Relaxed structures from a DFT study of these cases:
- interstitial Mo in Mo (Im-3m)
- Mo vacancy in Mo (Im-3m)

They can include metastable forms and reference structures, such as a clean host or a free molecule. Learned potentials proposed many of the starting structures, and made any amorphous part.

A periodic cell (Mo109), relaxed in r2SCAN:
109
Lattice="-9.4523 -9.4523 0 -9.4523 0 -9.4523 9.4523 0 -9.4523" pbc="T T T"
Mo -3.153 -3.15 -18.89
Mo -4.732 -4.732 -17.331
Mo -1.571 -1.571 -17.331
Mo -8.629 -7.127 -17.032
Mo -6.301 -6.308 -15.754
Mo -3.15 -3.153 -15.771
Mo 0.005 -0.002 -15.754
Mo 3.25 -0.1 -15.524
Mo -7.873 -7.882 -14.165
Mo -4.699 -7.869 -14.151
Mo -4.724 -4.739 -14.198
Mo -1.573 -4.73 -14.2
Mo -4.716 -1.587 -14.207
Mo -1.564 -1.579 -14.198
Mo 1.566 -1.604 -14.151
Mo -11.08 -7.899 -14.129
Mo -7.857 -4.676 -14.129
Mo -9.448 -9.451 -12.602
Mo -3.15 -9.45 -12.589
Mo -6.304 -6.307 -12.602
Mo -3.153 -6.305 -12.62
Mo -6.294 -3.173 -12.629
Mo -3.132 -3.171 -12.644
Mo 0.002 -3.15 -12.62
Mo 3.147 -3.153 -12.589
Mo -3.13 -0.009 -12.629
Mo -9.455 -6.3 -12.53
Mo 3.149 0 -12.547
Mo -14.128 -7.856 -11.08
Mo -1.604 -7.887 -11.058
Mo -1.597 -4.706 -11.08
Mo 1.584 -4.699 -11.058
Mo -4.613 -1.69 -11.138
Mo -7.899 -1.627 -11.08
Mo -11.015 -7.879 -11.02
Mo -7.874 -7.881 -11.019
Mo -4.733 -7.88 -11.022
Mo -4.724 -4.753 -11.045
Mo -11.039 -4.716 -11.002
Mo -7.876 -4.74 -11.02
Mo -1.55 -1.579 -11.045
Mo 1.577 -1.57 -11.022
Mo 4.723 -1.573 -11.009
Mo -6.047 -0.257 -9.859
Mo -0.101 -6.202 -9.685
Mo -9.443 -9.451 -9.452
Mo -0.003 -9.448 -9.455
Mo -12.59 -6.296 -9.455
Mo -6.304 -6.312 -9.452
Mo -3.172 -6.299 -9.467
Mo 3.145 -6.3 -9.455
Mo -9.459 -3.166 -9.455
Mo -6.287 -3.197 -9.471
Mo -3.129 -3.174 -9.45
Mo -0.004 -3.131 -9.467
Mo 3.154 -3.139 -9.451
Mo -3.106 -0.016 -9.471
Mo 6.288 -0.005 -9.451
Mo -9.452 -6.303 -9.439
Mo 3.151 -0.002 -9.443
Mo -16.577 -8.631 -8.178
Mo -14.079 -7.87 -7.867
Mo -11.009 -7.884 -7.881
Mo -7.878 -7.878 -7.878
Mo -4.746 -7.871 -7.875
Mo -1.677 -7.886 -7.89
Mo -11.026 -4.729 -7.881
Mo -7.871 -4.746 -7.881
Mo -4.724 -4.723 -7.878
Mo -1.575 -4.728 -7.872
Mo 1.583 -4.627 -7.89
Mo -7.886 -1.677 -7.867
Mo -4.729 -1.574 -7.885
Mo -1.579 -1.579 -7.878
Mo 1.568 -1.556 -7.875
Mo 4.723 -1.574 -7.876
Mo -9.451 -9.443 -6.305
Mo -12.591 -6.298 -6.306
Mo -9.454 -6.301 -6.314
Mo -6.312 -6.304 -6.305
Mo -3.198 -6.287 -6.286
Mo -9.457 -3.164 -6.306
Mo -6.298 -3.172 -6.29
Mo -3.174 -3.129 -6.307
Mo -0.016 -3.106 -6.286
Mo 3.156 -3.138 -6.302
Mo -3.131 -0.004 -6.29
Mo 3.149 0 -6.318
Mo 6.287 -0.006 -6.302
Mo -0.255 -6.048 -5.9
Mo -11.023 -7.875 -4.735
Mo -7.882 -7.874 -4.738
Mo -4.74 -7.876 -4.737
Mo -7.88 -4.733 -4.735
Mo -4.753 -4.724 -4.712
Mo -4.706 -1.597 -4.677
Mo 1.573 -1.563 -4.737
Mo -1.579 -1.55 -4.712
Mo -1.689 -4.614 -4.62
Mo -9.451 -9.448 -3.155
Mo -9.452 -6.303 -3.209
Mo -6.307 -6.304 -3.155
Mo 3.152 -0.003 -3.227
Mo -3.173 -6.294 -3.128
Mo -3.171 -3.132 -3.113
Mo -0.009 -3.13 -3.128
Mo -7.882 -7.873 -1.591
Mo -4.739 -4.724 -1.559
Mo -1.579 -1.564 -1.559

A periodic cell (Mo109), relaxed in r2SCAN:
109
Lattice="-9.4523 -9.4523 0 -9.4523 0 -9.4523 9.4523 0 -9.4523" pbc="T T T"
Mo -7.123 -7.123 -17.63
Mo -4.725 -4.726 -17.338
Mo -1.571 -1.572 -17.324
Mo -8.627 -8.627 -17.032
Mo -6.297 -9.445 -15.754
Mo -9.444 -6.298 -15.754
Mo -3.171 -3.171 -15.759
Mo -6.199 -6.2 -15.524
Mo -0.253 -0.254 -15.351
Mo -7.87 -7.87 -14.166
Mo -4.696 -7.884 -14.152
Mo -1.576 -4.751 -14.165
Mo -7.883 -4.696 -14.152
Mo -4.75 -1.576 -14.165
Mo -11.076 -7.854 -14.129
Mo -4.703 -4.704 -14.129
Mo -1.686 -1.687 -14.072
Mo 1.599 -1.625 -14.129
Mo -6.301 -9.446 -12.602
Mo -9.445 -6.302 -12.602
Mo -3.147 -6.303 -12.589
Mo -3.168 -3.169 -12.566
Mo -0.006 -3.17 -12.58
Mo -6.302 -3.147 -12.589
Mo -3.169 -0.006 -12.58
Mo -6.3 -6.3 -12.548
Mo 0.001 0 -12.53
Mo -14.125 -7.896 -11.08
Mo -1.601 -7.866 -11.058
Mo 1.557 -4.673 -11.08
Mo -7.865 -1.601 -11.058
Mo -11.012 -7.873 -11.02
Mo -7.871 -7.871 -11.019
Mo -4.729 -7.873 -11.022
Mo -10.999 -4.722 -11.045
Mo -7.872 -4.73 -11.022
Mo -4.726 -4.727 -11.01
Mo -1.576 -4.737 -11.011
Mo -4.736 -1.577 -11.011
Mo -1.584 -1.584 -11.002
Mo 1.58 -1.56 -11.02
Mo 4.731 -1.547 -11.045
Mo -6.301 -9.44 -9.452
Mo -12.555 -6.284 -9.471
Mo -9.44 -6.301 -9.452
Mo -3.161 -6.296 -9.451
Mo 0.001 -6.305 -9.455
Mo -9.454 -3.169 -9.467
Mo -6.295 -3.161 -9.451
Mo -12.578 -3.127 -9.45
Mo -0.003 -3.135 -9.455
Mo 3.169 -3.103 -9.471
Mo -6.305 0 -9.455
Mo -3.134 -0.004 -9.455
Mo 6.283 -0.002 -9.467
Mo -9.449 -9.449 -9.439
Mo -6.298 -6.298 -9.443
Mo -3.15 -3.151 -9.438
Mo -14.076 -7.883 -7.867
Mo -11.006 -7.869 -7.882
Mo -7.874 -7.875 -7.879
Mo -4.743 -7.881 -7.876
Mo -1.673 -7.867 -7.89
Mo -11.029 -4.721 -7.879
Mo -7.881 -4.744 -7.876
Mo -4.726 -4.726 -7.876
Mo -1.568 -4.73 -7.879
Mo 1.57 -4.624 -7.867
Mo -7.866 -1.674 -7.89
Mo -4.729 -1.568 -7.879
Mo -1.571 -1.571 -7.881
Mo 1.584 -1.554 -7.882
Mo 4.732 -1.577 -7.879
Mo -6.309 -9.449 -6.305
Mo -12.58 -6.296 -6.29
Mo -9.448 -6.31 -6.305
Mo -6.3 -6.301 -6.318
Mo -3.162 -6.294 -6.302
Mo -9.466 -3.195 -6.286
Mo -6.293 -3.163 -6.302
Mo -3.146 -3.147 -6.319
Mo -0.001 -3.136 -6.306
Mo 3.157 -3.128 -6.29
Mo -3.136 -0.002 -6.306
Mo 0.001 0.001 -6.314
Mo 6.258 -0.014 -6.286
Mo -4.713 -4.713 -4.755
Mo -11.019 -7.877 -4.735
Mo -7.878 -7.879 -4.739
Mo -4.737 -7.877 -4.737
Mo -7.876 -4.738 -4.737
Mo -1.56 -4.721 -4.746
Mo -4.72 -1.561 -4.746
Mo -1.57 -1.571 -4.748
Mo 1.575 -1.568 -4.735
Mo -12.602 -9.448 -3.168
Mo -9.449 -9.45 -3.209
Mo -6.304 -9.449 -3.155
Mo -9.448 -6.304 -3.155
Mo -6.297 -6.298 -3.227
Mo -3.127 -6.291 -3.177
Mo 0.005 -3.15 -3.168
Mo -6.291 -3.128 -3.177
Mo -3.128 -3.129 -3.192
Mo -4.611 -4.611 -1.685
Mo -7.879 -7.88 -1.591
Mo -1.594 -1.594 -1.628
Mo -6.044 -6.044 -0.406
Mo -0.097 -0.098 -0.233

A periodic cell (Mo109), relaxed in r2SCAN:
109
Lattice="-9.4523 -9.4523 0 -9.4523 0 -9.4523 9.4523 0 -9.4523" pbc="T T T"
Mo -8.629 -8.177 -18.082
Mo -4.676 -4.676 -17.352
Mo -1.627 -1.627 -17.31
Mo -7.125 -7.579 -16.578
Mo 0.005 -0.002 -15.754
Mo -3.131 -3.127 -15.747
Mo -6.047 -5.898 -15.5
Mo -11.023 -7.878 -14.186
Mo -4.729 -7.871 -14.182
Mo -1.55 -4.712 -14.178
Mo -1.564 -1.558 -14.177
Mo 1.565 -1.605 -14.152
Mo -4.716 -1.549 -14.169
Mo -7.886 -7.89 -14.08
Mo -7.899 -4.676 -14.129
Mo -4.614 -4.619 -14.067
Mo -9.457 -9.451 -12.592
Mo -12.602 -9.437 -12.603
Mo -3.174 -9.45 -12.627
Mo -12.606 -6.319 -12.607
Mo -9.459 -6.302 -12.591
Mo -6.287 -6.286 -12.559
Mo -3.13 -6.306 -12.582
Mo -6.294 -3.127 -12.584
Mo -3.132 -3.113 -12.585
Mo 0.002 -3.136 -12.606
Mo 3.154 -0.014 -12.584
Mo 1.583 -4.699 -11.057
Mo -7.857 -1.627 -11.08
Mo -14.185 -7.878 -11.024
Mo -11.027 -7.876 -11.027
Mo -7.872 -7.875 -11.01
Mo -4.724 -7.878 -11.033
Mo -1.575 -7.885 -11.028
Mo -11.04 -4.754 -11.04
Mo -7.876 -4.736 -11.016
Mo -4.725 -4.712 -11.003
Mo -1.597 -4.676 -11.05
Mo -4.724 -1.558 -11.017
Mo -1.574 -1.557 -11.027
Mo 1.572 -1.57 -11.024
Mo 4.699 -1.592 -11.032
Mo -0.101 -6.072 -9.554
Mo -12.592 -9.451 -9.458
Mo -6.313 -9.451 -9.452
Mo -9.455 -9.443 -9.455
Mo -12.59 -6.302 -9.46
Mo -9.452 -6.318 -9.453
Mo -3.172 -6.29 -9.458
Mo 3.144 -6.301 -9.456
Mo -9.455 -3.227 -9.456
Mo -3.153 -3.136 -9.451
Mo 0 -3.095 -9.453
Mo 3.145 -3.149 -9.452
Mo 6.255 -0.018 -9.47
Mo -6.304 -6.305 -9.444
Mo -6.305 -3.155 -9.449
Mo -6.301 -0.002 -9.448
Mo -14.079 -7.89 -7.887
Mo -11.009 -7.875 -7.872
Mo -7.878 -7.878 -7.879
Mo -4.747 -7.881 -7.885
Mo -1.677 -7.867 -7.87
Mo -11.015 -4.736 -7.877
Mo -7.874 -4.738 -7.875
Mo -4.733 -4.734 -7.876
Mo -1.604 -4.699 -7.87
Mo 1.57 -4.713 -7.883
Mo -7.874 -1.591 -7.874
Mo -4.699 -1.605 -7.888
Mo -1.571 -1.57 -7.881
Mo 1.57 -1.566 -7.883
Mo 4.712 -1.567 -7.88
Mo -6.304 -9.438 -6.304
Mo -12.558 -6.286 -6.288
Mo -9.443 -6.305 -6.305
Mo -6.301 -6.314 -6.302
Mo -3.164 -6.305 -6.299
Mo -0.003 -6.301 -6.309
Mo -9.448 -3.155 -6.305
Mo -6.303 -3.209 -6.304
Mo -3.15 -3.168 -6.306
Mo 0.001 -3.149 -6.308
Mo 3.152 -3.077 -6.301
Mo -3.131 -0.014 -6.299
Mo 0.001 0.001 -6.313
Mo 6.287 -0.002 -6.298
Mo -6.203 -0.233 -6.203
Mo -1.579 -1.592 -4.754
Mo -11.032 -7.878 -4.725
Mo -7.884 -7.881 -4.747
Mo -4.729 -7.88 -4.73
Mo -7.876 -4.734 -4.734
Mo -4.73 -4.747 -4.731
Mo -1.58 -4.745 -4.74
Mo -4.707 -1.628 -4.707
Mo 1.572 -1.567 -4.741
Mo -9.457 -6.29 -3.173
Mo -6.299 -6.305 -3.165
Mo -6.305 -3.168 -3.151
Mo -3.171 -3.191 -3.172
Mo -0.009 -3.177 -3.174
Mo -0.017 -0.018 -3.198
Mo 3.155 -0.002 -3.166
Mo -7.87 -7.867 -1.677
Mo -1.689 -1.684 -1.69
Mo -4.74 -4.745 -1.58
Mo -0.256 -0.405 -0.257
Mo -3.173 -3.177 -0.01
